Relaxed surfaces of Ga3Ir8Al6Pd3CdHg3 (P4mm)

Miller indices refer to the conventional cell with roughly a = 4.2 Å, c = 41.0 Å. A slab's termination, or an adsorbate's site, needn't be the most stable one. Unless it was free, the lattice is the bulk crystal's, which may come from another functional.

A (001) slab (12 Al, 2 Cd, 6 Ga, 6 Hg, 16 Ir and 6 Pd atoms), relaxed in r2SCAN with the first 38 atoms held:
48
Lattice="4.2451 0 0 0 4.2451 0 0 0 53.7998" pbc="T T F"
Al 2.123 0 11.592
Al 0 2.123 11.592
Ir 0 0 13.12
Ir 2.123 2.123 13.146
Al 2.123 0 14.604
Al 0 2.123 14.604
Ir 0 0 16.111
Ir 2.123 2.123 16.126
Al 2.123 0 17.601
Al 0 2.123 17.601
Ir 0 0 19.1
Ir 2.123 2.123 19.106
Ga 2.123 0 20.619
Ga 0 2.123 20.619
Ir 0 0 22.139
Ir 2.123 2.123 22.139
Al 2.123 0 23.636
Al 0 2.123 23.636
Ir 0 0 25.124
Ir 2.123 2.123 25.122
Al 2.123 0 26.629
Al 0 2.123 26.629
Ir 0 0 28.111
Ir 2.123 2.123 28.104
Al 2.123 0 29.633
Al 0 2.123 29.633
Ir 0 0 31.114
Ir 2.123 2.123 31.093
Ga 2.123 0 32.707
Ga 0 2.123 32.707
Pd 2.123 2.123 34.126
Pd 0 0 34.196
Cd 2.123 0 36.168
Cd 0 2.123 36.168
Pd 0 0 37.884
Hg 2.123 0 39.616
Hg 0 2.123 39.616
Pd 0 0 41.373
Pd 0 0 7.199
Ga 2.123 0 8.472
Ga 0 2.123 8.472
Ir 2.123 2.123 10.126
Ir 0 0 10.161
Hg 2.123 0 43.141
Hg 0 2.123 43.141
Pd 0 0 44.922
Hg 2.123 0 46.726
Hg 0 2.123 46.726

A (100) slab (36 Al, 6 Cd, 18 Ga, 18 Hg, 48 Ir and 18 Pd atoms), relaxed in r2SCAN with the first 48 atoms held:
144
Lattice="4.2451 0 0 0 41.2823 0 0 0 24.9927" pbc="T T F"
Ga 2.123 0.076 11.435
Ir 0 1.692 11.435
Al 2.123 3.152 11.435
Ir 0 4.68 11.435
Al 2.123 6.164 11.435
Ir 0 7.671 11.435
Al 2.123 9.161 11.435
Ir 0 10.66 11.435
Ga 2.123 12.18 11.435
Ir 0 13.699 11.435
Al 2.123 15.196 11.435
Ir 0 16.684 11.435
Al 2.123 18.189 11.435
Ir 0 19.671 11.435
Al 2.123 21.193 11.435
Ir 0 22.674 11.435
Ga 2.123 24.267 11.435
Pd 0 25.756 11.435
Cd 2.123 27.728 11.435
Pd 0 29.444 11.435
Hg 2.123 31.176 11.435
Pd 0 32.933 11.435
Hg 2.123 34.675 11.435
Pd 0 36.416 11.435
Hg 2.123 38.17 11.435
Pd 0 40.032 11.435
Ga 0 0.076 13.558
Ir 2.123 1.684 13.558
Al 0 3.152 13.558
Ir 2.123 4.706 13.558
Al 0 6.164 13.558
Ir 2.123 7.686 13.558
Al 0 9.161 13.558
Ir 2.123 10.666 13.558
Ga 0 12.18 13.558
Ir 2.123 13.699 13.558
Al 0 15.196 13.558
Ir 2.123 16.682 13.558
Al 0 18.189 13.558
Ir 2.123 19.664 13.558
Al 0 21.193 13.558
Ir 2.123 22.653 13.558
Ga 0 24.267 13.558
Pd 2.123 25.686 13.558
Cd 0 27.728 13.558
Hg 0 31.176 13.558
Hg 0 34.675 13.558
Hg 0 38.17 13.558
Ga 2.123 12.184 6.84
Hg 2.123 31.119 6.847
Hg 2.123 34.734 6.841
Ga 2.123 0.444 6.911
Ga 2.123 23.985 6.904
Hg 2.123 38.329 6.881
Cd 2.123 27.519 7.045
Al 2.123 3.254 7.099
Al 2.123 6.182 7.101
Al 2.123 9.206 7.112
Al 2.123 15.157 7.108
Al 2.123 18.183 7.101
Al 2.123 21.14 7.101
Pd 0 29.318 7.125
Pd 0 32.936 7.142
Pd 0 36.513 7.15
Pd 0 40.198 7.117
Ir 0 1.785 7.316
Ir 0 4.7 7.323
Ir 0 7.685 7.302
Ir 0 10.7 7.284
Ir 0 13.668 7.282
Ir 0 16.677 7.296
Ir 0 19.673 7.313
Ir 0 22.618 7.312
Pd 0 25.562 7.252
Cd 0 27.653 9.246
Hg 0 31.138 9.197
Hg 0 34.703 9.211
Hg 0 38.265 9.208
Ga 0 0.164 9.259
Al 0 3.202 9.33
Al 0 6.193 9.295
Al 0 9.187 9.274
Ga 0 12.183 9.266
Al 0 15.178 9.272
Al 0 18.17 9.286
Al 0 21.158 9.315
Ga 0 24.163 9.298
Pd 2.123 25.63 9.288
Ir 2.123 1.7 9.408
Ir 2.123 4.716 9.384
Ir 2.123 7.689 9.372
Ir 2.123 10.666 9.382
Ir 2.123 13.701 9.382
Ir 2.123 16.678 9.37
Ir 2.123 19.649 9.379
Ir 2.123 22.628 9.398
Ir 0 1.703 15.622
Ir 0 4.714 15.602
Ir 0 7.696 15.616
Ir 0 10.67 15.608
Ir 0 13.7 15.609
Ir 0 16.674 15.619
Ir 0 19.646 15.61
Ir 0 22.643 15.601
Al 2.123 3.217 15.66
Al 2.123 6.227 15.68
Al 2.123 9.209 15.712
Ga 2.123 12.188 15.724
Al 2.123 15.171 15.716
Al 2.123 18.154 15.699
Al 2.123 21.136 15.673
Ga 2.123 24.124 15.721
Pd 0 25.671 15.666
Pd 0 32.967 15.68
Pd 0 36.439 15.654
Pd 0 40.06 15.666
Cd 2.123 27.592 15.841
Pd 0 29.371 15.755
Ga 2.123 0.22 15.891
Hg 2.123 31.16 15.869
Hg 2.123 38.18 15.888
Hg 2.123 34.719 15.982
Ir 2.123 1.914 17.746
Ir 2.123 4.8 17.659
Ir 2.123 7.738 17.685
Ir 2.123 10.721 17.711
Ir 2.123 13.664 17.711
Ir 2.123 16.653 17.692
Ir 2.123 19.623 17.675
Ir 2.123 22.514 17.703
Pd 2.123 25.36 17.835
Al 0 3.418 17.892
Al 0 6.264 17.894
Al 0 9.244 17.888
Al 0 15.145 17.888
Al 0 18.15 17.891
Al 0 21.07 17.913
Cd 0 27.117 18.088
Ga 0 12.191 18.162
Ga 0 23.845 18.177
Ga 0 0.857 18.427
Hg 0 32.903 18.434
Hg 0 39.381 18.419
Hg 0 29.94 18.514

A (119) slab (60 Al, 10 Cd, 30 Ga, 30 Hg, 80 Ir and 30 Pd atoms), relaxed in r2SCAN with the first 89 atoms held:
240
Lattice="6.0035 0 0 3.0017 49.3363 0 0 0 27.0584" pbc="T T F"
Al 1.501 18.556 11.267
Al 4.503 18.556 11.267
Ga 1.501 7.726 11.355
Ga 4.503 7.726 11.355
Pd 3.002 32.488 11.416
Al 4.503 46.221 11.435
Al 7.504 46.221 11.435
Ir 3.002 16.454 11.685
Ir 6.003 16.46 11.689
Hg 4.503 30.196 11.71
Hg 7.504 30.196 11.71
Ir 3.002 5.637 11.782
Ir 6.003 5.632 11.778
Ir 3.002 44.177 11.891
Ir 6.003 44.171 11.887
Pd 6.003 27.925 12.017
Al 1.501 14.398 12.133
Al 4.503 14.398 12.133
Al 1.501 3.556 12.213
Al 4.503 3.556 12.213
Cd 4.503 25.667 12.333
Cd 7.504 25.667 12.333
Ga 4.503 42.004 12.262
Ga 7.504 42.004 12.262
Pd 6.003 23.137 12.471
Pd 3.002 23.195 12.51
Ir 3.002 12.317 12.565
Ir 6.003 12.315 12.564
Ir 3.002 1.488 12.653
Ir 6.003 1.5 12.662
Pd 6.003 40.072 12.792
Ga 1.501 21.127 12.95
Ga 4.503 21.127 12.95
Al 1.501 10.25 13.006
Al 4.503 10.25 13.006
Hg 4.503 37.692 13.028
Hg 7.504 37.692 13.028
Al 4.503 48.741 13.084
Al 7.504 48.741 13.084
Ir 3.002 18.955 13.322
Ir 6.003 18.973 13.334
Pd 3.002 35.403 13.323
Ir 3.002 8.175 13.442
Ir 6.003 8.175 13.442
Ir 3.002 46.677 13.527
Ir 6.003 46.699 13.541
Hg 4.503 33.124 13.626
Hg 7.504 33.124 13.626
Al 1.501 16.912 13.779
Al 4.503 16.912 13.779
Ga 1.501 6.082 13.866
Ga 4.503 6.082 13.866
Pd 6.003 30.844 13.928
Al 4.503 44.578 13.947
Al 7.504 44.578 13.947
Ir 3.002 14.816 14.201
Ir 6.003 14.81 14.197
Hg 4.503 28.552 14.221
Hg 7.504 28.552 14.221
Ir 3.002 3.989 14.29
Ir 6.003 3.994 14.293
Ir 3.002 42.527 14.398
Ir 6.003 42.533 14.403
Pd 3.002 26.281 14.529
Al 1.501 12.754 14.645
Al 4.503 12.754 14.645
Al 1.501 1.913 14.725
Al 4.503 1.913 14.725
Cd 1.501 24.023 14.845
Cd 4.503 24.023 14.845
Ga 4.503 40.36 14.774
Ga 7.504 40.36 14.774
Pd 3.002 21.493 14.983
Pd 6.003 21.552 15.021
Ir 3.002 10.671 15.076
Ir 6.003 10.673 15.077
Ir 3.002 49.18 15.165
Ir 6.003 49.193 15.173
Pd 3.002 38.428 15.304
Al 1.501 8.606 15.518
Al 4.503 8.606 15.518
Ga 1.501 19.484 15.462
Ga 4.503 19.484 15.462
Hg 4.503 36.048 15.54
Hg 7.504 36.048 15.54
Al 4.503 47.097 15.596
Al 7.504 47.097 15.596
Ir 3.002 17.329 15.845
Ir 6.003 17.311 15.834
Cd 4.33 28.593 7.299
Al 4.501 6.594 7.407
Ga 7.627 45.353 7.454
Hg 7.509 41.218 7.597
Ir 3.004 15.445 7.748
Ga 4.443 24.165 7.747
Pd 2.945 26.224 7.748
Pd 5.876 26.225 7.7
Hg 4.567 41.208 7.733
Ir 2.948 4.695 7.803
Ir 6.057 4.698 7.801
Ir 5.997 15.449 7.751
Ga 7.456 24.193 7.792
Pd 6.051 43.499 7.801
Al 4.502 13.444 7.928
Al 1.499 13.455 7.92
Al 1.496 2.601 7.984
Al 4.506 2.711 7.98
Hg 7.547 36.759 8.34
Pd 2.998 39.064 8.298
Hg 4.466 36.773 8.356
Ga 1.499 9.372 8.518
Ir 2.988 11.458 8.535
Ir 6.016 11.461 8.534
Ir 2.971 22.233 8.483
Ir 5.978 22.27 8.487
Ir 3.02 0.677 8.62
Ir 5.984 0.668 8.624
Ga 4.503 9.422 8.6
Al 1.474 20.161 8.692
Al 4.5 20.163 8.7
Al 4.508 47.955 8.804
Pd 6 34.502 8.869
Al 7.496 47.97 8.869
Hg 4.563 32.139 8.969
Hg 7.486 32.182 9.024
Ir 3.003 7.413 9.274
Ir 6 7.411 9.274
Ir 2.995 18.183 9.261
Ir 5.999 18.167 9.258
Pd 3.045 29.843 9.419
Ir 3.015 45.933 9.391
Ir 5.994 45.93 9.377
Al 1.503 16.108 9.576
Al 4.495 16.11 9.58
Cd 7.401 27.583 9.623
Ga 4.452 43.866 9.631
Al 4.502 5.209 9.706
Al 1.501 5.313 9.681
Ga 7.445 43.755 9.819
Cd 4.359 27.37 9.911
Ir 3.001 13.96 10.126
Ir 6.003 13.965 10.127
Pd 2.985 24.824 10.096
Pd 6.005 24.922 10.127
Ir 2.996 3.154 10.217
Ir 6.009 3.154 10.217
Pd 3.025 41.828 10.2
Ga 1.48 22.762 10.435
Ga 4.496 22.767 10.431
Al 1.499 11.869 10.489
Al 4.503 11.872 10.482
Hg 4.511 39.462 10.504
Hg 7.481 39.494 10.483
Al 1.5 1.058 10.562
Al 4.502 1.077 10.576
Pd 6.015 37.128 10.714
Ir 2.997 20.639 10.914
Ir 5.999 20.619 10.904
Ir 3.002 9.805 10.999
Ir 6.003 9.804 10.998
Hg 4.482 34.868 11.068
Hg 7.536 34.877 11.064
Ir 3.002 48.321 11.072
Ir 6.001 48.311 11.06
Ir 3.003 6.534 15.922
Ir 6.002 6.536 15.923
Pd 6.007 33.751 15.885
Ir 2.999 45.069 15.992
Ir 6.002 45.056 15.983
Hg 4.528 31.352 16.189
Hg 7.474 31.367 16.19
Al 1.502 15.259 16.29
Al 4.505 15.257 16.289
Ga 1.5 4.402 16.413
Ga 4.503 4.393 16.398
Pd 2.995 29.104 16.543
Al 7.496 42.94 16.46
Al 4.497 42.972 16.472
Ir 2.999 2.327 16.708
Ir 6.007 2.32 16.704
Ir 3.003 13.165 16.658
Ir 6.004 13.164 16.658
Hg 4.475 26.719 16.793
Hg 7.507 26.739 16.769
Ir 3.01 40.879 16.781
Ir 5.995 40.868 16.773
Al 1.502 11.103 17.139
Al 4.503 11.101 17.139
Al 1.502 0.224 17.247
Al 4.5 0.305 17.232
Pd 6.018 24.471 17.154
Cd 4.451 22.229 17.311
Ga 4.446 38.463 17.342
Ga 7.43 38.764 17.25
Cd 1.41 22.085 17.466
Ir 3.001 8.915 17.633
Ir 6.005 8.916 17.633
Pd 6.028 19.608 17.555
Pd 2.993 19.709 17.567
Ir 3.004 47.498 17.669
Ir 5.995 47.48 17.665
Pd 6.102 36.524 17.853
Al 1.501 6.824 18.126
Al 4.503 6.844 18.137
Ga 1.52 17.639 18.202
Ga 4.503 17.625 18.166
Hg 4.489 34.017 18.231
Al 4.483 45.461 18.22
Al 7.512 45.472 18.197
Ir 3.006 15.607 18.268
Ir 6.01 15.608 18.265
Hg 7.579 34.111 18.276
Ir 3.018 4.793 18.366
Ir 5.986 4.791 18.365
Pd 2.99 31.662 18.384
Ir 2.965 43.399 18.41
Ir 6.017 43.441 18.421
Al 1.503 13.665 18.932
Al 4.507 13.664 18.931
Hg 4.53 29.352 18.922
Hg 7.443 29.364 18.896
Pd 6.001 27.019 19.016
Al 7.465 41.364 18.963
Al 4.504 41.48 18.966
Ir 0.061 0.822 19.142
Ir 2.94 0.824 19.142
Ir 3.003 11.6 19.089
Ir 6.005 11.599 19.09
Ir 5.854 39.367 19.128
Ga 4.505 2.816 19.173
Ga 1.497 2.937 19.235
Ir 3.019 39.381 19.166
Al 1.503 9.706 19.538
Al 4.504 9.706 19.539
Hg 1.567 24.775 19.451
Al 7.503 48.26 19.536
Pd 3.026 22.487 19.552
Hg 4.497 24.772 19.563
Cd 4.632 20.372 19.728
Ga 7.498 37.532 19.709

A (001) slab (12 Al, 2 Cd, 6 Ga, 6 Hg, 16 Ir and 6 Pd atoms), relaxed in r2SCAN with the first 40 atoms held:
48
Lattice="4.2451 0 0 0 4.2451 0 0 0 55.6623" pbc="T T F"
Pd 0 0 12.548
Ga 2.123 0 13.874
Ga 0 2.123 13.874
Ir 0 0 15.489
Ir 2.123 2.123 15.482
Al 2.123 0 16.95
Al 0 2.123 16.95
Ir 0 0 18.477
Ir 2.123 2.123 18.503
Al 2.123 0 19.961
Al 0 2.123 19.961
Ir 0 0 21.469
Ir 2.123 2.123 21.483
Al 2.123 0 22.958
Al 0 2.123 22.958
Ir 0 0 24.457
Ir 2.123 2.123 24.463
Ga 2.123 0 25.977
Ga 0 2.123 25.977
Ir 0 0 27.496
Ir 2.123 2.123 27.496
Al 2.123 0 28.993
Al 0 2.123 28.993
Ir 0 0 30.482
Ir 2.123 2.123 30.479
Al 2.123 0 31.986
Al 0 2.123 31.986
Ir 0 0 33.469
Ir 2.123 2.123 33.461
Al 2.123 0 34.991
Al 0 2.123 34.991
Ir 0 0 36.472
Ir 2.123 2.123 36.45
Ga 2.123 0 38.064
Ga 0 2.123 38.064
Pd 2.123 2.123 39.484
Pd 0 0 39.553
Cd 2.123 0 41.525
Cd 0 2.123 41.525
Pd 0 0 43.241
Hg 0 2.123 7.289
Pd 0 0 8.945
Hg 2.123 0 10.652
Hg 0 2.123 10.701
Hg 2.123 0 44.949
Hg 0 2.123 44.987
Pd 0 0 46.692
Hg 2.123 0 48.346

A (101) slab (36 Al, 6 Cd, 18 Ga, 18 Hg, 48 Ir and 18 Pd atoms), relaxed in r2SCAN with the first 64 atoms held:
144
Lattice="4.2451 0 0 0 41.5 0 0 0 28.2539" pbc="T T F"
Ir 2.123 18.909 11.441
Pd 0 39.388 11.413
Ga 2.123 40.707 11.548
Al 0 20.431 11.597
Ir 0 0.814 11.714
Ir 2.123 21.883 11.746
Al 2.123 2.267 11.863
Ga 0 23.488 11.912
Ir 0 3.787 12.019
Pd 2.123 24.9 12.057
Al 2.123 5.263 12.171
Ir 0 6.762 12.325
Cd 0 26.931 12.266
Al 2.123 8.245 12.478
Ir 0 9.736 12.631
Hg 0 30.361 12.618
Ga 2.123 11.247 12.787
Ir 0 12.759 12.942
Hg 0 33.842 12.976
Al 2.123 14.248 13.095
Ir 0 15.728 13.247
Hg 0 37.318 13.334
Al 2.123 17.225 13.401
Ir 0 18.7 13.553
Al 2.123 20.214 13.709
Ga 0 40.49 13.66
Ir 2.123 0.59 13.824
Ir 0 21.687 13.86
Al 0 2.05 13.975
Ga 2.123 23.271 14.023
Ir 2.123 3.596 14.133
Pd 0 24.753 14.175
Al 0 5.046 14.283
Ir 2.123 6.56 14.438
Cd 2.123 26.714 14.377
Al 0 8.027 14.589
Pd 0 28.421 14.553
Ir 2.123 9.525 14.743
Hg 2.123 30.144 14.73
Ga 0 11.03 14.898
Pd 0 31.892 14.909
Ir 2.123 12.542 15.053
Hg 2.123 33.625 15.088
Al 0 14.031 15.206
Pd 0 35.357 15.266
Ir 2.123 15.509 15.358
Hg 2.123 37.101 15.445
Al 0 17.008 15.513
Pd 0 38.954 15.636
Ir 2.123 18.475 15.664
Al 0 19.997 15.82
Ga 2.123 40.273 15.771
Ir 0 0.38 15.937
Ir 2.123 21.449 15.969
Al 2.123 1.833 16.086
Ga 0 23.054 16.134
Ir 0 3.352 16.242
Pd 2.123 24.466 16.28
Al 2.123 4.829 16.394
Ir 0 6.328 16.548
Cd 0 26.497 16.488
Al 2.123 7.81 16.701
Hg 0 29.927 16.841
Ir 0 9.301 16.854
Ga 2.123 0.234 7.014
Pd 0 40.304 7.106
Al 2.123 2.953 7.519
Ir 0 1.508 7.597
Ir 0 4.325 7.934
Al 2.123 5.803 7.861
Ir 0 7.263 8.223
Al 2.123 8.781 8.178
Ga 2.123 11.755 8.215
Hg 0 35.084 8.293
Ir 0 10.242 8.51
Hg 0 38.094 8.669
Ir 0 13.183 8.81
Al 2.123 14.68 8.784
Ir 0 16.171 9.126
Al 2.123 17.686 9.067
Ir 0 19.164 9.434
Al 2.123 20.648 9.366
Ga 0 41.147 9.366
Ga 2.123 23.526 9.5
Ir 2.123 1.072 9.684
Al 0 2.591 9.776
Ir 0 22.118 9.751
Ir 2.123 4.064 9.985
Pd 0 25.064 10.015
Al 0 5.552 10.053
Cd 2.123 27.032 10.052
Hg 2.123 30.562 10.207
Ir 2.123 7.014 10.279
Al 0 8.522 10.336
Pd 0 28.798 10.333
Ir 2.123 9.968 10.594
Ga 0 11.496 10.633
Pd 0 32.284 10.686
Hg 2.123 34.008 10.659
Ir 2.123 12.985 10.9
Al 0 14.472 10.943
Pd 0 35.766 10.996
Hg 2.123 37.525 11.062
Ir 2.123 15.95 11.191
Al 0 17.451 11.252
Ga 2.123 10.796 17.058
Ir 0 12.322 17.095
Hg 0 33.268 17.282
Al 2.123 13.772 17.351
Ir 0 15.281 17.408
Al 2.123 16.743 17.639
Ir 0 18.24 17.704
Ir 2.123 0.267 17.941
Al 2.123 19.716 17.919
Ir 0 21.221 18
Ir 2.123 3.184 18.245
Al 0 1.731 18.347
Ga 2.123 22.686 18.273
Hg 0 37.809 18.278
Ga 0 40.521 18.329
Pd 0 24.225 18.385
Al 0 4.624 18.63
Ir 2.123 6.134 18.552
Cd 2.123 26.1 18.761
Pd 0 27.896 18.814
Al 0 7.614 18.921
Ir 2.123 9.111 18.882
Hg 2.123 35.812 18.851
Ir 2.123 12.063 19.181
Pd 0 31.28 19.225
Hg 2.123 29.554 19.252
Ga 0 10.547 19.476
Al 0 13.519 19.515
Ir 2.123 15.04 19.467
Pd 0 34.317 19.693
Al 0 16.508 19.819
Ir 2.123 18 19.753
Al 0 19.415 20.138
Ir 2.123 20.876 20.078
Hg 2.123 32.698 20.135
Pd 2.123 23.684 20.511
Ga 0 22.129 20.7
Cd 0 25.359 20.987
Hg 0 28.198 21.59

A (101) slab (60 Al, 10 Cd, 30 Ga, 30 Hg, 80 Ir and 30 Pd atoms), relaxed in r2SCAN with the first 64 atoms held:
240
Lattice="4.2451 0 0 0 41.5 0 0 0 36.6995" pbc="T T F"
Pd 0 38.954 15.636
Ir 2.123 18.475 15.664
Al 0 19.997 15.82
Ga 2.123 40.273 15.771
Ir 0 0.38 15.937
Ir 2.123 21.449 15.969
Al 2.123 1.833 16.086
Ga 0 23.054 16.134
Ir 0 3.352 16.242
Pd 2.123 24.466 16.28
Al 2.123 4.829 16.394
Ir 0 6.328 16.548
Cd 0 26.497 16.488
Al 2.123 7.81 16.701
Hg 0 29.927 16.841
Ir 0 9.301 16.854
Ga 2.123 10.813 17.009
Ir 0 12.324 17.165
Hg 0 33.407 17.199
Al 2.123 13.814 17.318
Ir 0 15.294 17.47
Al 2.123 16.791 17.624
Hg 0 36.884 17.557
Ir 0 18.265 17.776
Al 2.123 19.78 17.931
Ga 0 40.056 17.883
Ir 2.123 0.156 18.047
Ir 0 21.253 18.083
Al 0 1.616 18.197
Ga 2.123 22.837 18.246
Ir 2.123 3.161 18.356
Pd 0 24.318 18.398
Al 0 4.612 18.505
Cd 2.123 26.28 18.6
Ir 2.123 6.126 18.661
Al 0 7.593 18.812
Pd 0 27.987 18.775
Ir 2.123 9.09 18.966
Hg 2.123 29.71 18.952
Ga 0 10.596 19.121
Pd 0 31.458 19.132
Ir 2.123 12.107 19.276
Hg 2.123 33.19 19.31
Al 0 13.597 19.429
Pd 0 34.923 19.489
Ir 2.123 15.074 19.581
Al 0 16.574 19.735
Hg 2.123 36.667 19.668
Ir 2.123 18.041 19.886
Pd 0 38.52 19.858
Al 0 19.562 20.043
Ga 2.123 39.839 19.994
Ir 2.123 21.014 20.192
Ir 0 41.446 20.159
Al 2.123 1.399 20.309
Ga 0 22.62 20.357
Ir 0 2.918 20.465
Pd 2.123 24.032 20.502
Al 2.123 4.395 20.617
Cd 0 26.062 20.711
Ir 0 5.894 20.771
Al 2.123 7.376 20.923
Ir 0 8.867 21.077
Hg 0 29.492 21.064
Ga 2.123 0.332 7.002
Pd 0 40.418 7.05
Al 2.123 3.031 7.547
Ir 0 1.595 7.627
Al 2.123 5.86 7.895
Ir 0 4.389 7.982
Al 2.123 8.826 8.193
Ga 2.123 11.78 8.196
Hg 0 35.223 8.154
Ir 0 7.309 8.262
Ir 0 10.275 8.527
Hg 0 38.196 8.565
Ir 0 13.194 8.817
Al 2.123 14.679 8.779
Ir 0 16.167 9.146
Al 2.123 17.676 9.096
Ga 0 41.224 9.344
Al 2.123 20.602 9.397
Ir 0 19.131 9.475
Ga 2.123 23.434 9.469
Ir 2.123 1.161 9.716
Al 0 2.658 9.824
Ir 0 22.039 9.767
Cd 2.123 26.898 9.917
Ir 2.123 4.127 10.042
Pd 0 24.955 9.959
Hg 2.123 30.455 10.047
Al 0 5.608 10.099
Pd 0 28.658 10.143
Ir 2.123 7.065 10.322
Al 0 8.569 10.365
Pd 0 32.21 10.533
Hg 2.123 33.968 10.494
Ir 2.123 10.004 10.624
Ga 0 11.523 10.644
Ir 2.123 13 10.919
Pd 0 35.759 10.873
Hg 2.123 37.545 10.944
Al 0 14.473 10.951
Ir 2.123 15.946 11.211
Al 0 17.434 11.278
Pd 0 39.443 11.281
Ir 2.123 18.885 11.532
Ga 2.123 40.789 11.47
Al 0 20.391 11.621
Ir 0 0.869 11.769
Al 2.123 2.341 11.913
Ir 2.123 21.83 11.858
Ga 0 23.37 11.884
Pd 2.123 24.821 11.996
Ir 0 3.849 12.098
Cd 0 26.832 12.126
Al 2.123 5.338 12.212
Ir 0 6.82 12.389
Hg 0 30.24 12.406
Al 2.123 8.307 12.496
Ir 0 9.774 12.696
Ga 2.123 11.285 12.79
Hg 0 33.789 12.785
Ir 0 12.777 12.993
Al 2.123 14.257 13.091
Hg 0 37.326 13.179
Ir 0 15.727 13.286
Al 2.123 17.212 13.404
Ir 0 18.686 13.596
Ga 0 40.492 13.612
Al 2.123 20.19 13.725
Ir 2.123 0.577 13.837
Ir 0 21.676 13.924
Al 0 2.069 13.992
Ga 2.123 23.252 13.999
Pd 0 24.75 14.142
Ir 2.123 3.611 14.17
Al 0 5.081 14.303
Cd 2.123 26.678 14.285
Ir 2.123 6.583 14.474
Pd 0 28.395 14.47
Al 0 8.058 14.601
Hg 2.123 30.117 14.633
Ir 2.123 9.541 14.783
Pd 0 31.866 14.795
Ga 0 11.052 14.9
Hg 2.123 33.598 14.993
Ir 2.123 12.552 15.085
Al 0 14.04 15.207
Pd 0 35.332 15.159
Ir 2.123 15.509 15.384
Hg 2.123 37.084 15.368
Al 0 17.006 15.514
Ga 2.123 10.37 21.235
Ir 0 11.882 21.353
Al 2.123 13.363 21.534
Hg 0 32.977 21.504
Ir 0 14.843 21.661
Al 2.123 16.331 21.833
Hg 0 36.427 21.921
Ir 0 17.814 21.962
Al 2.123 19.325 22.133
Ga 0 39.631 22.163
Ir 2.123 41.222 22.225
Ir 0 20.819 22.271
Al 0 1.203 22.412
Ir 2.123 2.75 22.532
Ga 2.123 22.393 22.494
Al 0 4.209 22.726
Pd 0 23.884 22.666
Ir 2.123 5.711 22.849
Cd 2.123 25.797 22.911
Al 0 7.177 23.048
Ir 2.123 8.661 23.147
Pd 0 27.514 23.074
Hg 2.123 29.221 23.286
Ga 0 10.155 23.353
Ir 2.123 11.662 23.443
Pd 0 30.95 23.448
Al 0 13.129 23.645
Ir 2.123 14.61 23.75
Hg 2.123 32.725 23.654
Al 0 16.091 23.932
Pd 0 34.46 23.869
Ir 2.123 17.566 24.039
Al 0 19.074 24.226
Pd 0 38.142 24.181
Ir 2.123 20.539 24.342
Hg 2.123 36.209 24.258
Ir 0 41.063 24.306
Ga 2.123 39.529 24.4
Al 2.123 1.055 24.483
Ir 0 2.539 24.591
Ga 0 22.106 24.589
Al 2.123 4.026 24.831
Pd 2.123 23.531 24.821
Ir 0 5.496 24.92
Cd 0 25.569 25.091
Al 2.123 6.984 25.179
Ir 0 8.447 25.22
Ga 2.123 9.934 25.495
Ir 0 11.447 25.518
Hg 0 28.848 25.498
Al 2.123 12.885 25.779
Ir 0 14.389 25.821
Hg 0 32.311 25.821
Al 2.123 15.844 26.05
Ir 0 17.333 26.103
Al 2.123 18.804 26.326
Ir 0 20.287 26.405
Ir 2.123 41.037 26.404
Ir 2.123 2.39 26.647
Ga 2.123 21.748 26.734
Al 0 0.969 26.768
Ga 0 39.772 26.817
Pd 0 23.253 26.87
Hg 0 37.051 26.871
Al 0 3.812 27.044
Ir 2.123 5.31 26.98
Ir 2.123 8.276 27.321
Cd 2.123 25.138 27.284
Al 0 6.789 27.354
Hg 2.123 35.024 27.401
Pd 0 26.886 27.523
Ir 2.123 11.192 27.618
Pd 0 30.354 27.782
Ga 0 9.687 27.947
Ir 2.123 14.154 27.886
Hg 2.123 28.606 27.861
Al 0 12.634 27.956
Al 0 15.61 28.244
Ir 2.123 17.096 28.161
Pd 0 33.495 28.174
Ir 2.123 19.947 28.504
Hg 2.123 31.854 28.543
Al 0 18.492 28.563
Pd 2.123 22.737 28.999
Ga 0 21.188 29.159
Cd 0 24.456 29.426
Hg 0 27.28 30.278
